Relaxed surfaces of NbMo6S8 (P1)

Miller indices refer to the conventional cell with roughly a = 6.6 Å, b = 6.6 Å, c = 6.5 Å, alpha = 89.7°, beta = 93.1°, gamma = 95.8°. A slab's termination, or an adsorbate's site, needn't be the most stable one. Unless it was free, the lattice is the bulk crystal's, which may come from another functional.

A (100) slab (12 Mo, 2 Nb and 16 S atoms, net moment 1.3 μB), relaxed in RPBE with the first 20 atoms held:
30
Lattice="6.5177 0 0 -0.0787 6.7112 0 0 0 26.3034" pbc="T T F"
S 0.963 2.309 6.109
S 0.05 5.631 6.658
Mo 2.13 4.428 6.86
S 4.158 3.058 7.077
Nb 5.739 1.077 7.391
S 3.308 6.462 7.686
Mo 6.431 3.616 8.049
Mo 2.167 2.125 8.294
Mo 1.114 5.883 8.94
Mo 3.402 4.4 9.167
S 0.137 1.452 9.587
S 5.72 4.911 10.032
S 3.337 2.347 10.44
Mo 1.226 3.569 10.387
S 2.412 5.663 11
S 0.628 2.933 12.804
S 6.222 6.313 13.368
Mo 1.821 5.146 13.455
S 3.828 3.754 13.791
Nb 5.386 1.757 14.064
S 3.07 0.441 14.391
Mo 6.092 4.299 14.722
Mo 1.857 2.806 14.961
Mo 0.81 6.562 15.615
Mo 3.075 5.104 15.845
S 6.343 2.142 16.263
S 5.4 5.595 16.727
Mo 0.919 4.276 16.992
S 2.993 3.044 17.13
S 2.049 6.283 17.698

A (100) slab with C added as an adsorbate (1 C, 12 Mo, 2 Nb and 16 S atoms), relaxed in RPBE with the first 20 atoms held:
31
Lattice="6.5177 0 0 -0.0787 6.7112 0 0 0 26.3034" pbc="T T F"
S 2.053 6.288 6.109
S 2.997 3.049 6.676
Mo 0.923 4.281 6.813
S 5.402 5.6 7.078
S 6.344 2.146 7.54
Mo 3.077 5.108 7.962
Mo 0.813 6.565 8.191
Mo 1.858 2.808 8.844
Mo 6.093 4.3 9.081
S 3.068 0.443 9.431
Nb 5.386 1.757 9.739
S 3.828 3.754 10.013
Mo 1.821 5.146 10.349
S 6.222 6.313 10.435
S 0.628 2.933 11
S 2.412 5.663 12.804
S 3.337 2.347 13.363
Mo 1.226 3.569 13.416
S 5.72 4.911 13.771
S 0.137 1.452 14.216
Mo 3.393 4.411 14.648
Mo 1.095 5.945 14.804
Mo 2.174 2.152 15.516
Mo 6.429 3.661 15.759
S 3.339 6.509 16.082
Nb 6.018 0.869 16.595
S 4.161 3.091 16.72
C 0.052 5.53 16.674
Mo 2.087 4.531 16.934
S 1.012 2.479 17.722
S 0.434 6.118 18.325

A (100) slab with O added as an adsorbate (12 Mo, 2 Nb, 1 O and 16 S atoms), relaxed in RPBE with the first 20 atoms held:
31
Lattice="6.5177 0 0 -0.0787 6.7112 0 0 0 26.3034" pbc="T T F"
S 2.053 6.288 6.109
S 2.997 3.049 6.676
Mo 0.923 4.281 6.813
S 5.402 5.6 7.078
S 6.344 2.146 7.54
Mo 3.077 5.108 7.962
Mo 0.813 6.565 8.191
Mo 1.858 2.808 8.844
Mo 6.093 4.3 9.081
S 3.068 0.443 9.431
Nb 5.386 1.757 9.739
S 3.828 3.754 10.013
Mo 1.821 5.146 10.349
S 6.222 6.313 10.435
S 0.628 2.933 11
S 2.412 5.663 12.804
S 3.337 2.347 13.363
Mo 1.226 3.569 13.416
S 5.72 4.911 13.771
S 0.137 1.452 14.216
Mo 3.409 4.411 14.624
Mo 1.077 5.848 14.868
Mo 2.207 2.14 15.483
Mo 6.426 3.537 15.708
S 3.236 6.433 16.102
S 4.097 3.2 16.729
Mo 2.041 4.439 16.949
S 6.449 5.636 17.054
Nb 5.202 1.072 17.299
S 0.952 2.244 17.603
O 4.696 1.032 18.924
